Relaxed structures: Rb2KAt3

One point defect at a time was put into Rb2KAt3: K vacancy; Rb vacancy; At vacancy (next to 3 K and 3 Rb). The perfect cell has 24 atoms. Its lattice was held, and the atoms relaxed.

A neutral K vacancy in Rb2KAt3 (P-3m1), 24-atom cell, spin-polarized, relaxed in r2SCAN:
{"group": "P-3m1", "cell": {"a": 10.568, "c": 12.97}, "sites": [["At", "1b", 0, 0, 0.5], ["At", "2d", "1/3", "2/3", 0.1576], ["At", "3f", 0, 0.5, 0.5], ["At", "6i", 0.1714, 0.3427, 0.8424], ["K", "3e", 0, 0.5, 0], ["Rb", "2d", "1/3", "2/3", 0.6659], ["Rb", "6i", 0.1654, 0.3308, 0.3257]]}

A neutral K vacancy in Rb2KAt3 (P-3m1), 24-atom cell, spin-polarized, relaxed in PBEsol:
{"group": "P-3m1", "cell": {"a": 10.42, "c": 12.777}, "sites": [["At", "1b", 0, 0, 0.5], ["At", "2d", "1/3", "2/3", 0.1577], ["At", "3f", 0, 0.5, 0.5], ["At", "6i", 0.1714, 0.3427, 0.8425], ["K", "3e", 0, 0.5, 0], ["Rb", "2d", "1/3", "2/3", 0.6678], ["Rb", "6i", 0.1651, 0.3303, 0.3253]]}

A neutral Rb vacancy in Rb2KAt3 (P-3m1), 24-atom cell, spin-polarized, relaxed in r2SCAN:
{"group": "P3m1", "cell": {"a": 10.568, "c": 12.97}, "sites": [["At", "1a", 0, 0, 0.8431], ["At", "1b", "1/3", "2/3", 0.5007], ["At", "1c", "2/3", "1/3", 0.1554], ["At", "3d", 0.0004, 0.5002, 0.8436], ["At", "3d", 0.1697, 0.3394, 0.154], ["At", "3d", 0.3402, 0.1701, 0.5022], ["K", "1b", "1/3", "2/3", 0.9966], ["K", "3d", 0.3307, 0.1653, 0.0027], ["Rb", "1c", "2/3", "1/3", 0.6759], ["Rb", "3d", 0.0002, 0.5001, 0.3282], ["Rb", "3d", 0.1657, 0.3315, 0.6691]]}

A neutral Rb vacancy in Rb2KAt3 (P-3m1), 24-atom cell, spin-polarized, relaxed in PBEsol:
{"group": "P3m1", "cell": {"a": 10.42, "c": 12.777}, "sites": [["At", "1a", 0, 0, 0.843], ["At", "1b", "1/3", "2/3", 0.501], ["At", "1c", "2/3", "1/3", 0.1551], ["At", "3d", 0.0002, 0.5001, 0.8436], ["At", "3d", 0.1704, 0.3409, 0.1533], ["At", "3d", 0.3412, 0.1706, 0.5028], ["K", "1b", "1/3", "2/3", 0.9973], ["K", "3d", 0.3301, 0.165, 0.0032], ["Rb", "1c", "2/3", "1/3", 0.675], ["Rb", "3d", 0.0002, 0.5001, 0.3283], ["Rb", "3d", 0.1655, 0.331, 0.6687]]}

A neutral At vacancy (next to 3 K and 3 Rb) in Rb2KAt3 (P-3m1), 24-atom cell, spin-polarized, relaxed in r2SCAN:
{"group": "P3m1", "cell": {"a": 10.568, "c": 12.97}, "sites": [["At", "1b", "1/3", "2/3", 0.5024], ["At", "1c", "2/3", "1/3", 0.1566], ["At", "3d", 0.1662, 0.3325, 0.1555], ["At", "3d", 0.3332, 0.1666, 0.4997], ["At", "3d", 0.5001, 0.0003, 0.8433], ["K", "1b", "1/3", "2/3", 0.9996], ["K", "3d", 0.3337, 0.1669, 0.9996], ["Rb", "1a", 0, 0, 0.3285], ["Rb", "1c", "2/3", "1/3", 0.6708], ["Rb", "3d", 0.0008, 0.5004, 0.3287], ["Rb", "3d", 0.165, 0.33, 0.6729]]}

A neutral At vacancy (next to 3 K and 3 Rb) in Rb2KAt3 (P-3m1), 24-atom cell, spin-polarized, relaxed in PBEsol:
{"group": "P3m1", "cell": {"a": 10.42, "c": 12.777}, "sites": [["At", "1b", "1/3", "2/3", 0.501], ["At", "1c", "2/3", "1/3", 0.1571], ["At", "3d", 0.166, 0.3319, 0.1554], ["At", "3d", 0.3327, 0.1663, 0.5004], ["At", "3d", 0.5001, 0.0001, 0.8432], ["K", "1b", "1/3", "2/3", 0.9999], ["K", "3d", 0.335, 0.1675, 0.0003], ["Rb", "1a", 0, 0, 0.3288], ["Rb", "1c", "2/3", "1/3", 0.671], ["Rb", "3d", 0.0004, 0.5002, 0.3287], ["Rb", "3d", 0.1663, 0.3326, 0.6717]]}
